Relaxed structures from a DFT study of ClF3 adsorbed on Si(100)-(2×1), with one H on each dimer atom

They can include metastable forms and reference structures, such as a clean host or a free molecule. Learned potentials proposed many of the starting structures, and made any amorphous part.

A slab (ClF3H24Si56), relaxed in r2SCAN+rVV10 with the first 32 atoms held:
84
Lattice="10.8715 0 0 0 10.8715 0 0 0 31" pbc="T T F"
H 0.806 0.806 5.006
H 6.239 0.804 5
H 1.912 1.912 5.006
H 7.35 1.914 5
H 3.524 3.524 5.006
H 8.957 3.522 5
H 4.63 4.63 5.006
H 10.068 4.632 5
H 0.804 6.239 5
H 6.242 6.242 5.006
H 7.348 7.348 5.006
H 1.914 7.35 5
H 3.522 8.957 5
H 8.959 8.959 5.006
H 4.632 10.068 5
H 10.066 10.066 5.006
Si 0 0 5.928
Si 5.436 0 5.928
Si 2.718 2.718 5.928
Si 8.154 2.718 5.928
Si 0 5.436 5.928
Si 5.436 5.436 5.928
Si 2.718 8.154 5.928
Si 8.154 8.154 5.928
Si 4.077 1.359 7.287
Si 9.513 1.359 7.287
Si 1.359 4.077 7.287
Si 6.795 4.077 7.287
Si 4.077 6.795 7.287
Si 9.513 6.795 7.287
Si 1.359 9.513 7.287
Si 6.795 9.513 7.287
Si 8.131 0.023 8.642
Si 5.459 2.696 8.644
Si 10.849 2.74 8.644
Si 8.177 5.413 8.644
Si 2.697 5.459 8.643
Si 0.024 8.129 8.644
Si 5.41 8.179 8.644
Si 2.74 10.85 8.645
Si 1.361 1.362 9.921
Si 4.075 4.073 9.921
Si 6.795 6.797 9.916
Si 9.515 9.515 9.915
Si 6.795 1.358 10.082
Si 9.516 4.08 10.083
Si 1.359 6.79 10.082
Si 4.074 9.513 10.086
Si 0.001 0 11.233
Si 2.711 2.725 11.242
Si 5.431 5.444 11.233
Si 8.151 8.159 11.229
Si 5.431 0.006 11.484
Si 8.163 2.712 11.479
Si 0.009 5.429 11.487
Si 2.711 8.153 11.485
Si 9.594 1.283 12.728
Si 3.996 1.437 12.726
Si 1.431 3.999 12.747
Si 6.708 4.128 12.715
Si 4.138 6.713 12.73
Si 9.459 6.881 12.714
Si 6.871 9.448 12.72
Si 1.277 9.586 12.727
Si 7.62 5.974 13.841
Si 2.211 0.5 13.945
Si 5.918 7.67 13.937
Si 8.657 10.371 13.945
Si 0.511 2.203 13.956
Si 4.919 3.225 13.953
Si 3.216 4.929 13.965
Si 10.357 8.669 13.955
F 10.686 5.384 14.983
H 2.595 0.117 15.335
H 5.321 2.846 15.339
H 8.036 5.597 15.282
H 5.583 8.012 15.35
H 10.726 8.294 15.349
H 8.272 10.751 15.336
H 0.136 2.542 15.357
H 2.857 5.311 15.359
Cl 9.557 5.06 16.352
F 0.008 4.607 17.291
F 8.51 4.734 17.678

A slab (ClF3H24Si56), relaxed in r2SCAN+rVV10 with the first 32 atoms held:
84
Lattice="10.8715 0 0 0 10.8715 0 0 0 31" pbc="T T F"
H 0.806 0.806 5.006
H 6.239 0.804 5
H 1.912 1.912 5.006
H 7.35 1.914 5
H 3.524 3.524 5.006
H 8.957 3.522 5
H 4.63 4.63 5.006
H 10.068 4.632 5
H 0.804 6.239 5
H 6.242 6.242 5.006
H 7.348 7.348 5.006
H 1.914 7.35 5
H 3.522 8.957 5
H 8.959 8.959 5.006
H 4.632 10.068 5
H 10.066 10.066 5.006
Si 0 0 5.928
Si 5.436 0 5.928
Si 2.718 2.718 5.928
Si 8.154 2.718 5.928
Si 0 5.436 5.928
Si 5.436 5.436 5.928
Si 2.718 8.154 5.928
Si 8.154 8.154 5.928
Si 4.077 1.359 7.287
Si 9.513 1.359 7.287
Si 1.359 4.077 7.287
Si 6.795 4.077 7.287
Si 4.077 6.795 7.287
Si 9.513 6.795 7.287
Si 1.359 9.513 7.287
Si 6.795 9.513 7.287
Si 8.131 0.024 8.642
Si 5.458 2.695 8.644
Si 10.847 2.744 8.644
Si 8.176 5.414 8.645
Si 2.695 5.457 8.643
Si 0.025 8.13 8.644
Si 5.414 8.176 8.644
Si 2.741 10.848 8.644
Si 1.357 1.36 9.916
Si 4.081 4.079 9.921
Si 6.793 6.793 9.921
Si 9.511 9.511 9.915
Si 6.796 1.359 10.082
Si 9.513 4.08 10.086
Si 1.364 6.795 10.083
Si 4.074 9.509 10.083
Si 10.867 0.003 11.229
Si 2.711 2.723 11.233
Si 5.43 5.443 11.242
Si 8.154 8.153 11.233
Si 8.148 2.723 11.484
Si 0.001 5.443 11.485
Si 2.725 8.145 11.488
Si 5.442 10.863 11.479
Si 9.578 1.283 12.72
Si 4.026 1.447 12.715
Si 1.442 4.016 12.73
Si 6.717 4.158 12.726
Si 4.155 6.723 12.747
Si 9.439 6.877 12.727
Si 6.871 9.431 12.727
Si 1.273 9.567 12.715
Si 2.18 0.534 13.841
Si 0.484 2.236 13.937
Si 7.654 5.944 13.945
Si 8.654 10.368 13.945
Si 4.929 3.235 13.953
Si 3.225 4.937 13.966
Si 5.951 7.644 13.956
Si 10.357 8.669 13.955
F 2.762 8.335 14.999
H 2.558 0.12 15.282
H 0.142 2.571 15.35
H 5.309 2.833 15.339
H 8.037 5.56 15.335
H 10.73 8.3 15.35
H 8.274 10.754 15.336
H 2.844 5.296 15.36
H 5.612 8.019 15.357
Cl 3.124 9.477 16.348
F 3.601 8.165 17.288
F 3.489 10.537 17.653

A slab (ClF3H24Si56), relaxed in r2SCAN+rVV10 with the first 32 atoms held:
84
Lattice="10.8715 0 0 0 10.8715 0 0 0 31" pbc="T T F"
H 0.806 0.806 5.006
H 6.239 0.804 5
H 1.912 1.912 5.006
H 7.35 1.914 5
H 3.524 3.524 5.006
H 8.957 3.522 5
H 4.63 4.63 5.006
H 10.068 4.632 5
H 0.804 6.239 5
H 6.242 6.242 5.006
H 7.348 7.348 5.006
H 1.914 7.35 5
H 3.522 8.957 5
H 8.959 8.959 5.006
H 4.632 10.068 5
H 10.066 10.066 5.006
Si 0 0 5.928
Si 5.436 0 5.928
Si 2.718 2.718 5.928
Si 8.154 2.718 5.928
Si 0 5.436 5.928
Si 5.436 5.436 5.928
Si 2.718 8.154 5.928
Si 8.154 8.154 5.928
Si 4.077 1.359 7.287
Si 9.513 1.359 7.287
Si 1.359 4.077 7.287
Si 6.795 4.077 7.287
Si 4.077 6.795 7.287
Si 9.513 6.795 7.287
Si 1.359 9.513 7.287
Si 6.795 9.513 7.287
Si 8.131 0.023 8.644
Si 5.458 2.696 8.644
Si 10.847 2.742 8.644
Si 8.177 5.415 8.643
Si 2.696 5.458 8.645
Si 0.025 8.128 8.644
Si 5.414 8.177 8.644
Si 2.741 10.848 8.642
Si 1.361 1.361 9.915
Si 4.079 4.079 9.921
Si 6.791 6.792 9.921
Si 9.515 9.512 9.916
Si 6.798 1.362 10.083
Si 9.508 4.077 10.082
Si 1.36 6.791 10.086
Si 4.076 9.513 10.082
Si 2.719 2.718 11.233
Si 5.442 5.429 11.242
Si 8.162 8.149 11.233
Si 0.006 10.868 11.229
Si 5.43 0.009 11.479
Si 8.147 2.726 11.488
Si -0.001 5.428 11.485
Si 2.724 8.149 11.484
Si 9.599 1.305 12.715
Si 4.001 1.44 12.728
Si 1.433 3.995 12.727
Si 6.717 4.148 12.747
Si 4.155 6.713 12.726
Si 9.431 6.855 12.729
Si 6.846 9.425 12.714
Si 1.294 9.588 12.719
Si 8.693 10.337 13.839
Si 2.218 0.503 13.946
Si 3.218 4.928 13.945
Si 10.389 8.635 13.937
Si 0.515 2.203 13.955
Si 4.921 3.228 13.957
Si 7.647 5.934 13.966
Si 5.943 7.636 13.953
F 8.099 2.527 14.992
H 2.598 0.118 15.336
H 0.14 2.572 15.349
H 2.835 5.312 15.335
H 5.564 8.039 15.339
H 10.73 8.3 15.349
H 8.316 10.75 15.282
H 5.26 2.854 15.358
H 8.029 5.575 15.36
Cl 7.768 1.39 16.352
F 7.303 2.704 17.296
F 7.434 0.332 17.668

A slab (ClF3H24Si56), relaxed in r2SCAN+rVV10 with the first 32 atoms held:
84
Lattice="10.8715 0 0 0 10.8715 0 0 0 31" pbc="T T F"
H 0.806 0.806 5.006
H 6.239 0.804 5
H 1.912 1.912 5.006
H 7.35 1.914 5
H 3.524 3.524 5.006
H 8.957 3.522 5
H 4.63 4.63 5.006
H 10.068 4.632 5
H 0.804 6.239 5
H 6.242 6.242 5.006
H 7.348 7.348 5.006
H 1.914 7.35 5
H 3.522 8.957 5
H 8.959 8.959 5.006
H 4.632 10.068 5
H 10.066 10.066 5.006
Si 0 0 5.928
Si 5.436 0 5.928
Si 2.718 2.718 5.928
Si 8.154 2.718 5.928
Si 0 5.436 5.928
Si 5.436 5.436 5.928
Si 2.718 8.154 5.928
Si 8.154 8.154 5.928
Si 4.077 1.359 7.287
Si 9.513 1.359 7.287
Si 1.359 4.077 7.287
Si 6.795 4.077 7.287
Si 4.077 6.795 7.287
Si 9.513 6.795 7.287
Si 1.359 9.513 7.287
Si 6.795 9.513 7.287
Si 8.129 0.026 8.644
Si 5.458 2.696 8.645
Si 10.849 2.739 8.643
Si 8.179 5.412 8.643
Si 2.696 5.458 8.644
Si 0.024 8.131 8.644
Si 5.413 8.177 8.642
Si 2.741 10.848 8.644
Si 1.364 1.362 9.921
Si 4.075 4.075 9.921
Si 6.793 6.793 9.915
Si 9.511 9.513 9.916
Si 6.795 1.363 10.086
Si 9.518 4.077 10.082
Si 1.357 6.792 10.083
Si 4.078 9.513 10.082
Si 10.864 0.005 11.233
Si 2.712 2.725 11.243
Si 5.436 5.436 11.233
Si 8.149 8.157 11.229
Si 5.43 0.005 11.484
Si 8.155 2.725 11.485
Si 0.008 5.428 11.488
Si 2.724 8.145 11.479
Si 9.595 1.298 12.73
Si 4 1.44 12.726
Si 1.437 4.006 12.748
Si 6.722 4.16 12.727
Si 4.154 6.714 12.728
Si 9.427 6.849 12.715
Si 6.86 9.437 12.72
Si 1.308 9.601 12.714
Si 10.334 8.688 13.839
Si 4.936 3.226 13.945
Si 5.936 7.651 13.945
Si 8.637 10.39 13.937
Si 2.211 0.517 13.953
Si 0.507 2.22 13.966
Si 3.234 4.926 13.956
Si 7.639 5.951 13.955
F 0.052 5.625 14.994
H 2.591 0.115 15.339
H 5.319 2.842 15.335
H 8.014 5.582 15.349
H 5.556 8.036 15.336
H 10.712 8.275 15.281
H 8.296 10.725 15.35
H 0.125 2.579 15.36
H 2.896 5.301 15.358
Cl 0.403 6.764 16.348
F 0.878 5.45 17.288
F 0.757 7.823 17.658

A slab (ClF3H24Si56), relaxed in r2SCAN+rVV10 with the first 32 atoms held:
84
Lattice="10.8715 0 0 0 10.8715 0 0 0 31" pbc="T T F"
H 0.806 0.806 5.006
H 6.239 0.804 5
H 1.912 1.912 5.006
H 7.35 1.914 5
H 3.524 3.524 5.006
H 8.957 3.522 5
H 4.63 4.63 5.006
H 10.068 4.632 5
H 0.804 6.239 5
H 6.242 6.242 5.006
H 7.348 7.348 5.006
H 1.914 7.35 5
H 3.522 8.957 5
H 8.959 8.959 5.006
H 4.632 10.068 5
H 10.066 10.066 5.006
Si 0 0 5.928
Si 5.436 0 5.928
Si 2.718 2.718 5.928
Si 8.154 2.718 5.928
Si 0 5.436 5.928
Si 5.436 5.436 5.928
Si 2.718 8.154 5.928
Si 8.154 8.154 5.928
Si 4.077 1.359 7.287
Si 9.513 1.359 7.287
Si 1.359 4.077 7.287
Si 6.795 4.077 7.287
Si 4.077 6.795 7.287
Si 9.513 6.795 7.287
Si 1.359 9.513 7.287
Si 6.795 9.513 7.287
Si 8.129 0.016 8.639
Si 10.847 2.743 8.641
Si 2.721 5.448 8.648
Si 8.169 5.412 8.645
Si 0.019 8.132 8.616
Si 5.408 8.18 8.647
Si 2.747 10.841 8.644
Si 5.449 2.717 8.669
Si 1.377 1.371 9.904
Si 6.8 6.81 9.924
Si 9.539 9.52 9.901
Si 4.123 4.141 10.002
Si 1.341 6.784 10.02
Si 6.772 1.325 10.075
Si 9.496 4.069 10.078
Si 4.063 9.492 10.099
Si 0.004 0.022 11.217
Si 2.739 2.718 11.23
Si 8.203 8.134 11.208
Si 0.018 5.436 11.436
Si 5.49 5.543 11.372
Si 2.636 8.135 11.442
Si 8.114 2.696 11.453
Si 5.423 10.842 11.516
Si 9.572 1.293 12.692
Si 3.99 1.428 12.742
Si 1.389 3.958 12.684
Si 9.494 6.867 12.709
Si 6.996 9.466 12.679
Si 1.261 9.604 12.711
Si 6.735 4.123 12.765
Si 3.983 6.722 12.774
F 6.404 8.287 13.649
Si 2.172 0.526 13.941
Si 0.468 2.204 13.915
Si 3.139 4.851 13.925
Si 4.908 3.216 13.967
Si 8.324 5.311 14.023
Si 10.378 8.669 13.959
Si 8.707 10.397 13.958
H 9.349 4.311 14.441
F 4.455 9.573 14.568
Si 4.057 8.027 14.706
H 2.635 8.053 15.141
H 0.096 2.589 15.307
H 2.762 5.242 15.317
H 10.775 8.288 15.344
H 8.276 10.781 15.333
H 2.474 0.185 15.358
H 5.259 2.85 15.368
Cl 7.584 6.111 15.77
F 4.887 7.459 15.928
